Relaxed point defects in Ga4GeSb2Se (I-4)

Each is one defect in a periodic cell, named by the atoms that it adds and removes. Nearby atoms may have rearranged, and its site needn't be the most stable one. Unless it was free, the lattice is the bulk crystal's, which may come from another functional.

One interstitial Ge atom (Ga24Ge7Sb12Se6, charge -3, atomic moments summing to 0.5 μB), loosely relaxed in r2SCAN:
49
Lattice="2.9822 -8.9466 -5.8987 2.9822 8.9466 -5.8987 8.9466 -2.9822 5.8987" pbc="T T T"
Ga 5.337 -1.237 -9.437
Sb 5.941 2.917 -8.887
Sb 7.038 -3.645 -8.195
Ga 4.101 -4.502 -7.614
Ga 7.515 -1.204 -7.567
Ga 4.179 1.656 -7.235
Sb 5.899 -5.893 -6.086
Ge 8.894 -2.734 -5.986
Sb 11.917 -0.054 -5.892
Sb 5.891 0.072 -5.922
Ga 4.421 -7.547 -4.684
Ga 7.495 -4.272 -4.648
Ga 4.385 -1.646 -4.592
Ga 4.555 4.246 -4.561
Ga 7.609 1.473 -4.531
Ga 10.409 -1.657 -4.399
Se 6.102 -8.795 -3.091
Sb 8.96 -5.912 -3.063
Se 6.075 2.726 -3.056
Se 5.918 -3.01 -3.011
Sb 2.906 -0.049 -3.042
Se 11.883 2.932 -2.99
Se 11.918 -2.928 -2.892
Sb 8.987 -0.043 -2.921
Sb 8.792 5.812 -2.919
Ga 7.442 -7.37 -1.459
Ga 4.589 -4.581 -1.464
Ga 10.546 -4.493 -1.457
Ga 7.286 -1.451 -1.452
Ga 4.521 1.387 -1.495
Ga 1.312 -1.456 -1.434
Ga 7.085 4.437 -1.389
Ga 10.418 -10.749 -1.308
Ga 10.356 1.601 -1.31
Ge 5.978 -6.027 -0.062
Ge 11.909 -6.004 -0.113
Sb 2.999 -3.002 -0.093
Ge 5.906 -0.009 -0.077
Sb 8.88 -3.015 -0.041
Ge 11.754 0.154 0.072
Sb 8.9 3.272 0.125
Ge 11.866 5.773 0.116
Ga 7.37 1.423 1.24
Ga 10.515 -7.356 1.352
Ga 7.345 -4.628 1.395
Ga 4.565 -1.419 1.368
Ga 10.357 -1.356 1.411
Ge 10.791 2.344 2.029
Se 8.605 -0.273 2.924

One interstitial Ga atom (Ga25Ge6Sb12Se6, charge +1), relaxed in r2SCAN:
49
Lattice="2.9822 -8.9466 -5.8987 2.9822 8.9466 -5.8987 8.9466 -2.9822 5.8987" pbc="T T T"
Sb 5.97 -3.008 -8.843
Se 8.936 -0.023 -8.828
Ga 4.35 -4.408 -7.29
Ga 7.569 -1.584 -7.29
Ga 4.379 1.535 -7.297
Sb 5.918 -5.964 -5.866
Ga 8.948 -5.937 -5.857
Ge 8.97 -3.015 -5.895
Sb 5.973 -0.022 -5.901
Sb 11.926 -0.026 -5.898
Ge 3.007 2.967 -5.911
Sb 5.954 5.971 -5.882
Ge 2.986 8.924 -5.894
Ga 4.399 -7.606 -4.46
Ga 13.495 -4.356 -4.467
Ga 4.388 -1.622 -4.539
Ga 10.399 -1.64 -4.476
Ga 7.512 1.609 -4.513
Ga 4.423 4.342 -4.491
Ga 7.41 -4.259 -4.372
Se 11.958 -2.985 -2.954
Sb 2.886 -0.071 -3.04
Sb 8.955 0.001 -2.973
Se 5.994 2.986 -2.967
Se 11.919 2.973 -2.963
Sb 2.987 -5.953 -2.949
Sb 8.928 -5.961 -2.879
Se 5.875 -2.893 -2.894
Ga 4.442 1.352 -1.505
Ga 7.519 4.662 -1.489
Ga 10.582 -10.498 -1.378
Ga 7.302 -7.441 -1.361
Ga 4.569 -4.511 -1.381
Ga 10.583 -4.487 -1.409
Ga 1.343 -1.472 -1.396
Ga 7.32 -1.373 -1.404
Ga 10.585 1.404 -1.424
Sb 8.936 -2.959 -0.067
Ge 5.952 -5.954 -0.013
Ge 11.896 -5.981 -0.023
Ge 5.934 0.065 -0.013
Sb 9 2.964 0.008
Ga 7.446 -4.607 1.344
Ga 10.479 -7.347 1.4
Ga 10.48 -1.377 1.353
Ga 4.498 -1.318 1.384
Ga 7.475 1.296 1.521
Sb 6.076 -2.894 2.827
Se 9.021 -0.06 2.997

Se in place of one Ga atom (Ga23Ge6Sb12Se7, charge +1), relaxed in r2SCAN:
48
Lattice="2.9822 -8.9466 -5.8987 2.9822 8.9466 -5.8987 8.9466 -2.9822 5.8987" pbc="T T T"
Sb 6.017 -2.958 -8.862
Se 9.168 -0.282 -8.676
Ga 4.244 -4.312 -7.413
Ga 4.372 1.463 -7.299
Ga 7.676 -1.635 -7.249
Sb 5.894 -5.811 -6.023
Sb 6.03 -0.043 -5.932
Ge 3.032 2.973 -5.931
Ge 8.939 -3.11 -5.834
Sb 11.931 -0.036 -5.838
Se 4.286 -7.364 -4.56
Ga 13.51 -4.307 -4.461
Ga 10.356 -1.664 -4.477
Ga 4.427 -1.607 -4.533
Ga 7.495 1.621 -4.496
Ga 4.439 4.342 -4.497
Ga 7.48 -4.416 -4.393
Se 5.959 -2.953 -2.958
Sb 2.988 0.013 -2.996
Sb 8.96 0.014 -2.966
Sb 8.982 5.871 -2.969
Sb 8.914 -6.036 -2.894
Sb 2.86 -5.809 -2.928
Se 11.923 -3.002 -2.943
Se 5.951 2.968 -2.921
Ga 10.478 -10.412 -1.506
Ga 7.325 -7.543 -1.364
Ga 4.656 -4.514 -1.398
Ga 10.494 -4.493 -1.409
Ga 1.442 -1.386 -1.37
Ga 7.322 -1.378 -1.411
Ga 4.551 1.407 -1.388
Ga 10.59 1.424 -1.412
Ga 7.362 4.489 -1.374
Ge 5.988 -6.013 -0.025
Ge 11.879 -5.91 -0.027
Sb 3.015 -2.986 0.009
Sb 8.901 -2.956 -0.02
Ge 5.944 0.011 0.018
Sb 9.017 2.985 0.006
Ga 10.493 -1.372 1.349
Ga 10.415 -7.247 1.361
Ga 7.429 -4.639 1.385
Ga 7.395 1.411 1.38
Ga 4.611 -1.431 1.456
Se 8.934 0.016 2.893
Se 8.961 -5.921 2.977
Ge 8.839 -2.9 5.783

Se in place of one Sb atom (Ga48Ge12Sb23Se13, charge +1), relaxed in r2SCAN:
96
Lattice="-8.9466 -8.9466 -5.8987 8.9466 -8.9466 -5.8987 5.9644 -5.9644 11.7974" pbc="T T T"
Ga 1.445 -16.539 -10.413
Sb 0.024 -14.932 -8.845
Ga 1.577 -19.447 -7.281
Ga -4.324 -13.507 -7.311
Ga 1.61 -13.456 -7.311
Ge 2.965 -14.932 -5.937
Sb 5.936 -11.955 -5.898
Sb -5.934 -11.946 -5.901
Sb 0.003 -11.922 -5.899
Ge -2.983 -8.937 -5.883
Ge 2.998 -8.944 -5.897
Ga 4.439 -19.5 -4.492
Ga 1.551 -16.314 -4.519
Ga 4.387 -13.569 -4.484
Ga -1.529 -13.534 -4.49
Ga -4.422 -10.317 -4.491
Ga 1.541 -10.3 -4.505
Ga 7.485 -10.319 -4.527
Ga -1.533 -7.575 -4.496
Ga 4.431 -7.572 -4.491
Se 0.006 -14.943 -2.971
Sb 2.974 -11.925 -2.954
Sb 8.918 -11.913 -2.954
Sb 2.966 -17.917 -2.946
Se 5.959 -14.922 -2.946
Sb -2.975 -11.923 -2.944
Se -5.996 -8.954 -2.924
Se 0.003 -8.942 -2.94
Se 5.994 -8.95 -2.927
Sb -2.977 -5.967 -2.949
Sb 2.984 -5.972 -2.943
Ga 4.599 -22.431 -1.407
Ga 4.584 -16.453 -1.397
Ga -1.368 -16.435 -1.379
Ga 1.379 -13.374 -1.407
Ga 7.346 -13.389 -1.411
Ga -1.36 -10.492 -1.396
Ga 4.586 -10.481 -1.411
Ga -4.585 -7.415 -1.414
Ga 1.365 -7.391 -1.389
Ga 7.359 -7.396 -1.384
Ga -1.369 -4.527 -1.395
Ge 0.006 -17.878 0.017
Ge 5.954 -17.911 0
Sb -3.003 -14.886 0
Sb 3.01 -14.885 0.007
Sb 8.947 -14.924 0.002
Ge 0.001 -11.944 -0.003
Ge 5.989 -11.914 -0.042
Ge 11.909 -11.911 0.042
Sb -2.973 -8.945 0.002
Sb 2.977 -8.948 0.002
Se 8.946 -8.945 -0.002
Ge 5.984 -5.985 0.043
Ge 0.002 -5.95 0.021
Ge 0.006 -0.017 -0.009
Ga 4.517 -19.278 1.407
Ga 1.459 -16.509 1.403
Ga 7.382 -16.525 1.396
Ga -1.436 -13.302 1.403
Ga 4.569 -13.273 1.415
Ga 10.481 -13.314 1.412
Ga 1.439 -10.574 1.394
Ga 7.396 -10.53 1.381
Ga -1.433 -7.333 1.404
Ga 4.511 -7.342 1.41
Ga 1.454 -4.58 1.408
Se 8.944 -17.895 2.934
Se 2.991 -11.931 2.946
Se 8.949 -11.899 2.926
Sb 0.001 -8.96 2.947
Se 2.988 -17.9 2.951
Sb 0.006 -14.912 2.955
Sb 5.968 -14.913 2.97
Sb 11.928 -14.926 2.955
Se -2.983 -11.932 2.95
Sb 5.986 -8.923 2.956
Se 2.979 -5.964 2.955
Ga 10.311 -16.356 4.496
Ga 4.338 -16.349 4.508
Ga 1.619 -13.472 4.499
Ga 7.585 -13.463 4.502
Ga -1.613 -10.389 4.497
Ga 4.37 -10.4 4.489
Ga 10.306 -10.383 4.515
Ga 1.615 -7.522 4.495
Ga 4.329 -4.385 4.485
Sb 0.003 -11.931 5.898
Sb 5.978 -11.925 5.906
Sb 11.932 -11.937 5.893
Ge 3 -8.953 5.887
Ga 1.554 -10.32 7.288
Ga 7.514 -10.307 7.309
Ga 4.423 -7.581 7.294
Se 5.962 -8.947 8.853
Ga 7.353 -7.418 10.396

Sb in place of one Ge atom (Ga48Ge11Sb25Se12, charge +1), relaxed in r2SCAN:
96
Lattice="-8.9466 -8.9466 -5.8987 8.9466 -8.9466 -5.8987 5.9644 -5.9644 11.7974" pbc="T T T"
Ga 1.546 -16.41 -10.283
Sb -0.016 -14.885 -8.808
Ga 1.609 -19.427 -7.28
Ga -4.338 -13.495 -7.307
Ga 1.619 -13.457 -7.274
Ge 2.978 -14.917 -5.892
Sb -5.938 -11.954 -5.881
Sb 5.935 -11.951 -5.915
Sb -0.003 -11.919 -5.889
Ge -2.969 -8.948 -5.899
Ge 2.97 -8.946 -5.896
Ga 4.41 -19.487 -4.515
Ga 1.541 -16.276 -4.491
Ga 4.401 -13.552 -4.486
Ga -1.539 -13.543 -4.498
Ga -4.403 -10.309 -4.502
Ga 1.538 -10.312 -4.492
Ga -1.539 -7.575 -4.499
Ga 4.409 -7.585 -4.504
Ga 7.401 -10.425 -4.385
Se 5.961 -14.912 -2.954
Sb -2.978 -5.959 -2.952
Sb 2.984 -17.889 -2.947
Se -0.004 -14.913 -2.949
Sb 8.959 -11.956 -2.91
Sb -2.98 -11.929 -2.947
Sb 2.973 -11.929 -2.944
Se -5.945 -8.945 -2.931
Se -0.002 -8.942 -2.949
Se 5.945 -8.946 -2.927
Sb 2.981 -5.97 -2.948
Ga 4.478 -22.308 -1.525
Ga -1.371 -16.458 -1.41
Ga 4.598 -16.453 -1.405
Ga 1.363 -13.372 -1.404
Ga 7.317 -13.382 -1.387
Ga -1.365 -10.488 -1.406
Ga 4.577 -10.506 -1.382
Ga -4.574 -7.384 -1.385
Ga 1.371 -7.407 -1.4
Ga 7.339 -7.41 -1.376
Ga -1.363 -4.539 -1.393
Sb 2.955 -20.846 0.016
Ge 5.965 -17.884 0.004
Sb -2.983 -14.904 -0.022
Sb 2.99 -14.908 -0.012
Sb 8.935 -14.922 -0.003
Ge -5.963 -11.927 -0.001
Ge 0.006 -11.922 -0.005
Ge 5.962 -11.934 0.009
Sb 8.945 -8.951 0.02
Sb -2.973 -8.944 -0.002
Sb 2.978 -8.946 0.009
Ge 0.002 -5.977 0.005
Ge 5.967 -5.97 0.012
Ga 4.533 -19.248 1.4
Ga 1.462 -16.535 1.375
Ga 7.401 -16.525 1.408
Ga -1.444 -13.295 1.367
Ga 4.522 -13.302 1.401
Ga 10.463 -13.286 1.372
Ga 1.434 -10.559 1.402
Ga 7.396 -10.566 1.406
Ga -1.442 -7.335 1.405
Ga 4.523 -7.336 1.405
Ga 1.432 -4.608 1.399
Sb 0.031 -14.896 2.907
Sb 5.961 -14.914 2.95
Sb 11.897 -14.926 2.908
Se -2.979 -11.909 2.928
Se 2.978 -11.932 2.948
Se 8.942 -11.932 2.949
Se 2.977 -5.963 2.949
Se 2.984 -17.898 2.951
Se 8.946 -17.893 2.956
Sb 5.96 -8.952 2.952
Sb -0.002 -8.948 2.953
Ga 4.355 -16.351 4.492
Ga 10.3 -16.336 4.5
Ga 1.63 -13.481 4.497
Ga 7.573 -13.475 4.492
Ga -1.619 -10.369 4.502
Ga 4.351 -10.389 4.495
Ga 10.301 -10.367 4.481
Ga 1.612 -7.508 4.498
Ga 4.345 -4.411 4.489
Sb -2.984 -14.907 5.896
Sb 0.03 -11.902 5.88
Sb 5.962 -11.934 5.891
Ge 2.991 -8.943 5.892
Ge 8.943 -8.941 5.895
Ga 1.559 -10.293 7.306
Ga 7.517 -10.332 7.277
Ga 4.433 -7.57 7.273
Se 5.962 -8.966 8.83
Ga 7.448 -7.506 10.276

Sb in place of one Se atom (Ga48Ge12Sb25Se11, charge -1), relaxed in r2SCAN:
96
Lattice="-8.9466 -8.9466 -5.8987 8.9466 -8.9466 -5.8987 5.9644 -5.9644 11.7974" pbc="T T T"
Ga 1.421 -16.518 -10.395
Sb -0.006 -14.907 -8.837
Ga 1.607 -19.461 -7.315
Ga -4.383 -13.487 -7.334
Ga 1.615 -13.481 -7.282
Sb 0.021 -17.91 -5.918
Ge 3.001 -14.953 -5.924
Ge -3 -14.874 -5.921
Sb -0.021 -11.919 -5.922
Sb 5.953 -11.943 -5.9
Ge -2.989 -8.963 -5.903
Ge 2.975 -8.957 -5.879
Ge 8.937 -8.948 -5.896
Ga 4.425 -19.518 -4.488
Ga 1.567 -16.306 -4.518
Ga 4.392 -13.553 -4.503
Ga -1.571 -13.518 -4.516
Ga -4.437 -10.315 -4.494
Ga 1.533 -10.34 -4.498
Ga 7.502 -10.327 -4.503
Ga -1.539 -7.592 -4.52
Ga 4.42 -7.588 -4.496
Sb 2.995 -17.916 -2.956
Sb 8.943 -11.95 -2.961
Sb -3.006 -11.916 -2.957
Se -0.011 -8.962 -2.951
Se -5.978 -8.942 -2.956
Sb -2.964 -5.97 -2.976
Sb -0.002 -14.913 -2.949
Se 5.95 -14.914 -2.948
Sb 2.998 -11.914 -2.931
Se 5.982 -8.938 -2.948
Sb 2.954 -6 -2.948
Ga 4.584 -22.416 -1.395
Ga -1.394 -16.484 -1.388
Ga 4.576 -16.456 -1.395
Ga 7.325 -13.368 -1.4
Ga 1.392 -13.346 -1.381
Ga -1.366 -10.515 -1.394
Ga 4.608 -10.479 -1.41
Ga -4.568 -7.399 -1.433
Ga 1.361 -7.431 -1.392
Ga 7.337 -7.394 -1.378
Ga -1.374 -4.538 -1.399
Ge 5.953 -17.895 0.002
Sb 2.996 -14.893 0.025
Sb 8.941 -14.906 0.009
Ge 0.035 -11.911 0.024
Ge 5.964 -11.921 0.002
Sb -2.985 -8.957 -0.003
Sb 2.985 -8.954 0.013
Ge -0.005 -5.984 0.001
Sb 2.974 -2.987 -0.009
Ga 4.521 -19.267 1.402
Ga 1.427 -16.529 1.379
Ga 7.397 -16.53 1.4
Ga -1.429 -13.303 1.376
Ga 4.543 -13.297 1.412
Ga 10.488 -13.295 1.405
Ga 1.424 -10.532 1.433
Ga 7.403 -10.546 1.393
Ga -1.452 -7.342 1.405
Ga 4.54 -7.323 1.387
Ga 1.434 -4.61 1.389
Se 2.971 -17.897 2.942
Sb -0.009 -14.922 2.945
Se -2.975 -11.946 2.947
Se 8.948 -11.92 2.95
Se 2.983 -5.966 2.947
Se 8.945 -17.9 2.951
Sb 5.984 -14.899 2.955
Sb 11.909 -14.915 2.97
Se 2.963 -11.942 2.953
Sb 5.942 -8.964 2.959
Sb -0.01 -8.929 2.981
Ga 10.302 -16.353 4.511
Ga 4.357 -16.338 4.474
Ga 1.604 -13.488 4.497
Ga 7.595 -13.47 4.507
Ga -1.625 -10.391 4.504
Ga 4.334 -10.393 4.48
Ga 10.304 -10.367 4.504
Ga 1.617 -7.496 4.513
Ga 4.363 -4.427 4.508
Sb -0.005 -11.936 5.898
Sb 5.957 -11.932 5.883
Sb 11.915 -11.925 5.903
Ge 2.985 -8.951 5.902
Ge 8.907 -8.968 5.921
Sb 5.95 -5.99 5.92
Ge 2.986 -2.988 5.9
Ga 1.538 -10.319 7.293
Ga 7.499 -10.346 7.314
Ga 4.398 -7.571 7.317
Se 5.955 -8.955 8.854
Ga 7.325 -7.4 10.397

Ge in place of one Sb atom (Ga48Ge13Sb23Se12, charge -1), relaxed in r2SCAN:
96
Lattice="-8.9466 -8.9466 -5.8987 8.9466 -8.9466 -5.8987 5.9644 -5.9644 11.7974" pbc="T T T"
Ga 1.434 -16.517 -10.377
Sb -0.012 -14.935 -8.804
Ga -4.33 -13.494 -7.292
Ga 1.629 -13.49 -7.3
Ga 1.502 -19.325 -7.185
Ge 0.002 -17.891 -5.903
Ge -2.94 -14.941 -5.918
Ge 2.953 -14.948 -5.874
Sb -5.95 -11.937 -5.894
Sb 0.006 -11.936 -5.902
Sb 5.956 -11.939 -5.891
Ge 8.948 -8.954 -5.879
Ge -2.984 -8.949 -5.894
Ga 1.432 -16.392 -4.62
Ga 4.404 -19.515 -4.5
Ga -1.547 -13.55 -4.494
Ga 4.399 -13.564 -4.504
Ga -4.433 -10.302 -4.484
Ga 1.546 -10.317 -4.505
Ga 7.503 -10.329 -4.48
Ga -1.545 -7.57 -4.503
Ga 4.436 -7.589 -4.49
Sb 2.958 -17.882 -2.982
Se 0.001 -14.928 -2.965
Se 5.96 -14.918 -2.947
Sb -2.984 -11.925 -2.948
Sb 2.979 -11.934 -2.947
Sb 8.958 -11.908 -2.91
Se -5.982 -8.948 -2.936
Se 0 -8.943 -2.949
Se 5.976 -8.948 -2.936
Sb -2.982 -5.964 -2.945
Sb 2.988 -5.97 -2.946
Ga 4.598 -22.431 -1.392
Ga -1.38 -16.453 -1.423
Ga 4.578 -16.473 -1.416
Ga 1.36 -13.385 -1.416
Ga 7.322 -13.351 -1.4
Ga -1.373 -10.488 -1.396
Ga 4.608 -10.501 -1.406
Ga -4.613 -7.396 -1.408
Ga 1.372 -7.399 -1.391
Ga -1.37 -4.524 -1.398
Ga 7.444 -7.514 -1.286
Sb 2.983 -20.874 0.002
Ge 0.004 -17.885 -0.013
Ge 5.956 -17.9 0
Sb 2.995 -14.902 -0.001
Sb 8.945 -14.903 0
Ge 0.005 -11.935 -0.005
Ge 6 -11.891 0.025
Ge 11.893 -11.897 -0.02
Sb -2.993 -8.946 -0.002
Sb 2.993 -8.945 0
Ge 0.003 -5.956 0.011
Ga 7.519 -10.445 1.278
Ga 4.544 -19.285 1.416
Ga 1.443 -16.52 1.394
Ga 7.4 -16.523 1.39
Ga -1.441 -13.302 1.39
Ga 4.548 -13.277 1.389
Ga 10.496 -13.284 1.404
Ga 1.439 -10.557 1.391
Ga -1.445 -7.335 1.395
Ga 4.542 -7.319 1.398
Ga 1.427 -4.574 1.418
Se 2.986 -17.897 2.947
Se 8.95 -17.893 2.941
Se -2.982 -11.938 2.949
Se 2.984 -11.928 2.947
Se 8.946 -11.913 2.935
Sb 5.987 -8.96 2.91
Sb -0.001 -8.948 2.95
Se 2.978 -5.959 2.948
Sb -0.001 -14.912 2.951
Sb 5.967 -14.909 2.953
Sb 11.929 -14.915 2.952
Ga 10.318 -16.352 4.5
Ga 4.355 -16.35 4.501
Ga 1.613 -13.47 4.499
Ga 7.596 -13.46 4.486
Ga -1.616 -10.387 4.496
Ga 4.374 -10.372 4.475
Ga 10.324 -10.381 4.48
Ga 1.613 -7.504 4.5
Ga 4.331 -4.394 4.501
Ge 8.953 -14.907 5.9
Sb -0.004 -11.931 5.901
Sb 5.97 -11.926 5.893
Ge 2.994 -8.951 5.888
Sb 5.954 -5.957 5.886
Ga 1.55 -10.318 7.289
Ga 7.521 -10.314 7.293
Ga 4.42 -7.574 7.294
Se 5.969 -8.944 8.847
Ga 7.341 -7.401 10.41

Ge in place of one Se atom (Ga48Ge13Sb24Se11, charge -2), relaxed in r2SCAN:
96
Lattice="-8.9466 -8.9466 -5.8987 8.9466 -8.9466 -5.8987 5.9644 -5.9644 11.7974" pbc="T T T"
Ga 1.42 -16.513 -10.389
Sb -0.003 -14.906 -8.825
Ga 1.594 -19.441 -7.294
Ga -4.357 -13.499 -7.319
Ga 1.616 -13.473 -7.262
Sb 0.036 -17.875 -5.891
Ge 2.97 -14.965 -5.893
Ge -2.964 -14.852 -5.885
Sb -0.037 -11.945 -5.887
Sb 5.953 -11.939 -5.901
Ge -2.988 -8.964 -5.903
Ge 2.972 -8.954 -5.883
Ge 8.94 -8.946 -5.897
Ga 4.407 -19.497 -4.477
Ga 4.376 -13.543 -4.506
Ga -4.419 -10.325 -4.479
Ga 1.536 -10.349 -4.506
Ga 7.503 -10.325 -4.502
Ga -1.538 -7.588 -4.52
Ga 4.421 -7.588 -4.498
Ga 1.458 -16.18 -4.413
Ga -1.462 -13.631 -4.403
Sb 2.965 -17.877 -2.977
Sb -2.979 -11.946 -2.97
Sb 8.945 -11.944 -2.954
Se -0.013 -8.962 -2.952
Se -5.976 -8.942 -2.953
Sb -2.971 -5.969 -2.969
Ge -0.003 -14.913 -2.947
Se 5.943 -14.914 -2.946
Sb 2.962 -11.938 -2.918
Se 5.978 -8.942 -2.949
Sb 2.963 -5.991 -2.949
Ga -1.281 -16.376 -1.497
Ga 1.273 -13.45 -1.496
Ga 4.583 -22.41 -1.393
Ga 4.553 -16.459 -1.39
Ga 7.317 -13.362 -1.402
Ga -1.371 -10.529 -1.389
Ga 4.589 -10.499 -1.426
Ga -4.586 -7.385 -1.415
Ga 1.366 -7.43 -1.396
Ga 7.331 -7.394 -1.363
Ga -1.372 -4.532 -1.401
Ge 5.951 -17.89 0.001
Sb 2.964 -14.871 -0.011
Sb 8.94 -14.903 0.004
Ge -5.958 -11.927 0
Ge 0.055 -11.943 -0.01
Ge 5.959 -11.917 0.004
Sb -2.989 -8.956 -0.005
Sb 2.99 -8.953 0.01
Ge -0.004 -5.981 0
Sb 2.986 -2.984 -0.01
Ga 4.526 -19.268 1.407
Ga 1.437 -16.529 1.358
Ga 7.394 -16.524 1.401
Ga -1.436 -13.294 1.359
Ga 4.527 -13.31 1.392
Ga 10.487 -13.285 1.403
Ga 1.419 -10.55 1.41
Ga 7.4 -10.526 1.38
Ga -1.459 -7.339 1.402
Ga 4.558 -7.325 1.382
Ga 1.439 -4.604 1.389
Se 2.976 -17.894 2.945
Se 8.947 -17.895 2.948
Sb -0.006 -14.918 2.93
Se -2.981 -11.938 2.948
Se 2.966 -11.942 2.95
Se 8.946 -11.91 2.946
Se 2.987 -5.964 2.946
Sb 5.974 -14.899 2.957
Sb 11.917 -14.908 2.961
Sb -0.009 -8.934 2.968
Sb 5.976 -8.937 2.971
Ga 4.371 -16.354 4.494
Ga 10.306 -16.344 4.504
Ga 1.602 -13.492 4.492
Ga 7.593 -13.464 4.501
Ga -1.626 -10.385 4.502
Ga 4.349 -10.377 4.462
Ga 10.308 -10.342 4.503
Ga 1.617 -7.497 4.506
Ga 4.377 -4.421 4.514
Sb -0.004 -11.933 5.898
Sb 5.958 -11.922 5.885
Sb 11.911 -11.918 5.901
Ge 2.993 -8.948 5.897
Ge 8.89 -8.931 5.889
Sb 5.979 -6.002 5.888
Ga 1.543 -10.313 7.29
Ga 7.517 -10.327 7.298
Ga 4.415 -7.558 7.298
Se 5.96 -8.948 8.85
Ga 7.336 -7.393 10.393
